Relaxed structures: Cmcm TiSi2(001) on Cmce P(010)

5 cells of TiSi2(001) on 8 of P(010), with [5-10] along [10-1]; the film is strained by +1.8% and −2.6% in the plane and −0.1% along its normal. The learned potential PET-MAD placed the film on the substrate, for up to three pairs of terminations. DFT then relaxed up to 6 Å on each side of the interface, with the rest of the substrate held and the rest of the film rigid, and the same atoms of each slab alone.

The interface (160 P, 70 Si and 35 Ti atoms), relaxed in r2SCAN+rVV10:
265
Lattice="6.5743 8.9673 0 -6.5743 8.9673 0 0 0 50.4" pbc="T T F"
P -0.008 0.436 6.985
P -3.295 4.92 6.985
P -0.008 4.92 6.985
P 3.279 4.92 6.985
P -1.651 6.376 6.992
P 1.636 6.376 6.992
P -3.295 9.404 6.985
P -0.008 9.404 6.985
P 3.279 9.404 6.985
P -4.939 10.86 6.992
P -1.651 10.86 6.992
P 1.636 10.86 6.992
P 4.923 10.86 6.992
P -0.008 13.887 6.985
P -1.651 15.344 6.992
P 1.636 15.344 6.992
P -1.651 2.674 9.082
P 1.636 2.674 9.082
P -0.009 4.137 9.077
P -4.938 7.158 9.082
P -1.651 7.158 9.082
P 1.636 7.158 9.082
P 4.923 7.158 9.082
P -3.296 8.621 9.077
P -0.009 8.621 9.077
P 3.278 8.621 9.077
P -1.651 11.642 9.082
P 1.636 11.642 9.082
P -3.296 13.105 9.077
P -0.009 13.105 9.077
P 3.278 13.105 9.077
P -0.009 17.588 9.077
P 0 1.855 12.297
P -1.644 4.871 12.297
P 1.644 4.871 12.297
P -3.287 6.339 12.297
P 0 6.339 12.297
P 3.287 6.339 12.297
P -4.931 9.354 12.297
P -1.644 9.354 12.297
P 1.644 9.354 12.297
P 4.931 9.354 12.297
P -3.287 10.822 12.297
P 0 10.822 12.297
P 3.287 10.822 12.297
P -1.644 13.838 12.297
P 1.644 13.838 12.297
P 0 15.306 12.297
P 0 2.629 14.408
P -1.644 4.097 14.408
P 1.644 4.097 14.408
P -3.287 7.112 14.408
P 0 7.112 14.408
P 3.287 7.112 14.408
P -4.931 8.58 14.408
P -1.644 8.58 14.408
P 1.644 8.58 14.408
P 4.931 8.58 14.408
P -3.287 11.596 14.408
P 0 11.596 14.408
P 3.287 11.596 14.408
P -1.644 13.064 14.408
P 1.644 13.064 14.408
P 0 16.08 14.408
P 0 0.387 17.627
P -3.287 4.871 17.627
P 0 4.871 17.627
P 3.287 4.871 17.627
P -1.644 6.339 17.627
P 1.644 6.339 17.627
P -3.287 9.354 17.627
P 0 9.354 17.627
P 3.287 9.354 17.627
P -4.931 10.822 17.627
P -1.644 10.822 17.627
P 1.644 10.822 17.627
P 4.931 10.822 17.627
P 0 13.838 17.627
P -1.644 15.306 17.627
P 1.644 15.306 17.627
P -1.644 2.629 19.738
P 1.644 2.629 19.738
P 0 4.097 19.738
P -4.931 7.112 19.738
P -1.644 7.112 19.738
P 1.644 7.112 19.738
P 4.931 7.112 19.738
P -3.287 8.58 19.738
P 0 8.58 19.738
P 3.287 8.58 19.738
P -1.644 11.596 19.738
P 1.644 11.596 19.738
P -3.287 13.064 19.738
P 0 13.064 19.738
P 3.287 13.064 19.738
P 0 17.548 19.738
P 0 1.855 22.957
P -1.644 4.871 22.957
P 1.644 4.871 22.957
P -3.287 6.339 22.957
P 0 6.339 22.957
P 3.287 6.339 22.957
P -4.931 9.354 22.957
P -1.644 9.354 22.957
P 1.644 9.354 22.957
P 4.931 9.354 22.957
P -3.287 10.822 22.957
P 0 10.822 22.957
P 3.287 10.822 22.957
P -1.644 13.838 22.957
P 1.644 13.838 22.957
P 0 15.306 22.957
P 0 2.629 25.068
P -1.644 4.097 25.068
P 1.644 4.097 25.068
P -3.287 7.112 25.068
P 0 7.112 25.068
P 3.287 7.112 25.068
P -4.931 8.58 25.068
P -1.644 8.58 25.068
P 1.644 8.58 25.068
P 4.931 8.58 25.068
P -3.287 11.596 25.068
P 0 11.596 25.068
P 3.287 11.596 25.068
P -1.644 13.064 25.068
P 1.644 13.064 25.068
P 0 16.08 25.068
P 1.54 10.608 27.878
P 0.008 0.267 28.036
P -0.134 9.224 28.042
P -3.303 9.466 28.087
P 4.841 10.576 28.077
P -1.559 10.803 28.057
P -5.033 10.856 28.099
P 3.151 9.128 28.155
P -1.679 15.276 28.248
P 3.241 4.797 28.347
P 0.05 13.901 28.259
P 1.764 15.306 28.428
P -0.076 4.778 28.481
P -3.238 4.808 28.568
P 1.559 6.204 28.665
P -1.631 6.264 28.957
P 1.488 11.31 30.076
P -3.113 8.914 30.214
P 1.67 2.322 30.316
P 4.975 7.199 30.342
P 4.901 11.103 30.295
P 0.047 13.006 30.292
P 0.009 17.67 30.289
P -4.735 7.428 30.436
P 3.184 8.481 30.398
P -3.336 12.894 30.444
P -0.08 3.696 30.517
P -1.598 11.531 30.467
P 3.224 12.562 30.478
P 1.99 6.608 30.888
P -1.727 6.455 31.222
P -0.092 8.998 31.77
Si 0.361 6.733 32.48
Si 0.731 13.999 32.611
Ti 2.734 5.053 32.702
Ti -3.861 6.837 32.747
Si -5.999 8.733 32.68
Ti -3.984 10.447 32.67
Si 0.794 10.774 32.67
Si 0.613 3.391 32.757
Si 4.66 6.899 32.769
Si 4.642 10.463 32.817
Si -1.873 12.259 32.814
Si -1.88 4.942 32.878
Si -2.041 8.733 32.896
Ti 2.651 8.711 32.864
Ti 2.744 12.322 32.95
Si 2.179 3.281 34.53
Si -1.915 6.866 34.528
Si 2.095 6.881 34.473
Si -4.459 8.678 34.492
Si 4.652 8.67 34.517
Si -1.942 10.511 34.518
Si -1.912 14.07 34.484
Ti 0.052 15.848 34.486
Ti 0.06 1.51 34.558
Si -1.88 3.248 34.603
Ti 0.063 5.101 34.572
Ti 0.041 8.693 34.569
Si 2.13 10.459 34.583
Ti 0.035 12.302 34.58
Si 2.13 14.101 34.571
Si 0.611 3.3 36.325
Si -1.909 5.096 36.342
Ti 2.702 5.103 36.316
Ti -3.863 6.902 36.334
Si 0.592 6.896 36.316
Si 4.653 6.88 36.3
Si -5.978 8.674 36.316
Si -1.911 8.679 36.334
Ti 2.699 8.674 36.344
Ti -3.869 10.467 36.329
Si 0.565 10.48 36.346
Si 4.661 10.453 36.342
Si -1.927 12.286 36.332
Ti 2.707 12.276 36.331
Si 0.582 14.084 36.336
Ti 0.041 1.507 38.113
Si -1.921 3.299 38.113
Si 2.167 3.313 38.113
Ti 0.041 5.094 38.113
Si -1.921 6.886 38.113
Si 2.167 6.899 38.113
Si -4.407 8.693 38.113
Ti 0.041 8.681 38.113
Si 4.653 8.679 38.113
Si -1.921 10.473 38.113
Si 2.167 10.486 38.113
Ti 0.041 12.268 38.113
Si -1.921 14.059 38.113
Si 2.167 14.073 38.113
Ti 0.041 15.854 38.113
Ti 2.716 5.098 39.845
Ti -3.858 6.892 39.845
Ti 2.716 8.685 39.845
Ti -3.858 10.479 39.845
Ti 2.716 12.272 39.845
Si 0.571 3.303 39.871
Si -1.905 5.098 39.867
Si 0.571 6.89 39.871
Si 4.669 6.891 39.867
Si -6.004 8.683 39.871
Si -1.905 8.685 39.867
Si 0.571 10.477 39.871
Si 4.669 10.478 39.867
Si -1.905 12.272 39.867
Si 0.571 14.063 39.871
Ti 0.061 1.508 41.643
Si 2.17 3.304 41.633
Ti 0.061 5.095 41.643
Si 2.17 6.891 41.633
Si -4.404 8.684 41.633
Ti 0.061 8.682 41.643
Si 2.17 10.478 41.633
Ti 0.061 12.269 41.643
Si 2.17 14.065 41.633
Ti 0.061 15.856 41.643
Si -1.917 3.304 41.676
Si -1.917 6.891 41.676
Si 4.657 8.684 41.676
Si -1.917 10.478 41.676
Si -1.917 14.065 41.676
Si -1.901 5.099 43.373
Ti 2.69 5.095 43.353
Ti -3.884 6.889 43.353
Si 4.673 6.892 43.373
Si -1.901 8.686 43.373
Ti 2.69 8.682 43.353
Ti -3.884 10.476 43.353
Si 4.673 10.479 43.373
Si -1.901 12.273 43.373
Ti 2.69 12.269 43.353
Si 0.753 3.304 43.529
Si 0.753 6.891 43.529
Si -5.821 8.685 43.529
Si 0.753 10.478 43.529
Si 0.753 14.065 43.529

The strained slab of Cmcm TiSi2(001) alone (70 Si and 35 Ti atoms), relaxed in r2SCAN+rVV10:
105
Lattice="6.5743 8.9673 0 -6.5743 8.9673 0 0 0 24" pbc="T T F"
Si 0.686 3.294 6.556
Si 0.686 6.881 6.556
Si -5.888 8.674 6.556
Si 0.686 10.468 6.556
Si 0.686 14.055 6.556
Si -1.947 5.087 6.679
Ti 2.66 5.088 6.741
Ti -3.915 6.881 6.741
Si 4.628 6.881 6.679
Si -1.947 8.674 6.679
Ti 2.66 8.675 6.741
Ti -3.915 10.468 6.741
Si 4.627 10.468 6.679
Si -1.947 12.261 6.679
Ti 2.66 12.262 6.741
Ti 0.037 1.5 8.441
Si -1.936 3.293 8.372
Si 2.108 3.295 8.435
Ti 0.037 5.087 8.441
Si -1.936 6.88 8.372
Si 2.108 6.881 8.435
Si -4.466 8.675 8.435
Ti 0.037 8.674 8.441
Si 4.639 8.674 8.372
Si -1.936 10.467 8.372
Si 2.108 10.469 8.435
Ti 0.037 12.261 8.441
Si -1.936 14.054 8.372
Si 2.108 14.055 8.435
Ti 0.037 15.848 8.441
Si 0.551 3.293 10.222
Si -1.939 5.086 10.207
Ti 2.674 5.089 10.226
Ti -3.9 6.883 10.226
Si 0.551 6.88 10.222
Si 4.635 6.88 10.207
Si -6.023 8.673 10.222
Si -1.939 8.673 10.207
Ti 2.674 8.676 10.226
Ti -3.9 10.47 10.226
Si 0.551 10.467 10.222
Si 4.635 10.467 10.207
Si -1.939 12.26 10.207
Ti 2.674 12.263 10.226
Si 0.551 14.054 10.222
Ti 0.008 1.497 12.002
Si -1.954 3.288 12.002
Si 2.134 3.302 12.003
Ti 0.008 5.083 12.002
Si -1.954 6.875 12.002
Si 2.134 6.889 12.003
Si -4.441 8.683 12.003
Ti 0.008 8.671 12.002
Si 4.62 8.669 12.002
Si -1.954 10.462 12.002
Si 2.134 10.476 12.003
Ti 0.008 12.257 12.002
Si -1.954 14.049 12.002
Si 2.134 14.063 12.003
Ti 0.008 15.844 12.002
Ti 2.683 5.088 13.734
Ti -3.891 6.882 13.734
Ti 2.683 8.675 13.734
Ti -3.891 10.469 13.734
Ti 2.683 12.262 13.734
Si 0.537 3.292 13.76
Si -1.939 5.088 13.756
Si 0.537 6.88 13.76
Si 4.635 6.881 13.756
Si -6.037 8.673 13.76
Si -1.939 8.675 13.756
Si 0.537 10.466 13.76
Si 4.635 10.468 13.756
Si -1.939 12.262 13.756
Si 0.537 14.053 13.76
Ti 0.028 1.498 15.532
Si 2.137 3.294 15.522
Ti 0.028 5.085 15.532
Si 2.137 6.88 15.522
Si -4.437 8.674 15.522
Ti 0.028 8.672 15.532
Si 2.137 10.467 15.522
Ti 0.028 12.259 15.532
Si 2.137 14.054 15.522
Ti 0.028 15.846 15.532
Si -1.951 3.294 15.565
Si -1.951 6.881 15.565
Si 4.624 8.674 15.565
Si -1.951 10.468 15.565
Si -1.951 14.055 15.565
Ti 2.657 5.085 17.242
Ti -3.917 6.879 17.242
Ti 2.657 8.672 17.242
Ti -3.917 10.466 17.242
Ti 2.657 12.259 17.242
Si -1.935 5.089 17.262
Si 4.64 6.882 17.262
Si -1.935 8.676 17.262
Si 4.64 10.469 17.262
Si -1.935 12.263 17.262
Si 0.719 3.294 17.418
Si 0.719 6.881 17.418
Si -5.855 8.675 17.418
Si 0.72 10.468 17.418
Si 0.72 14.055 17.418
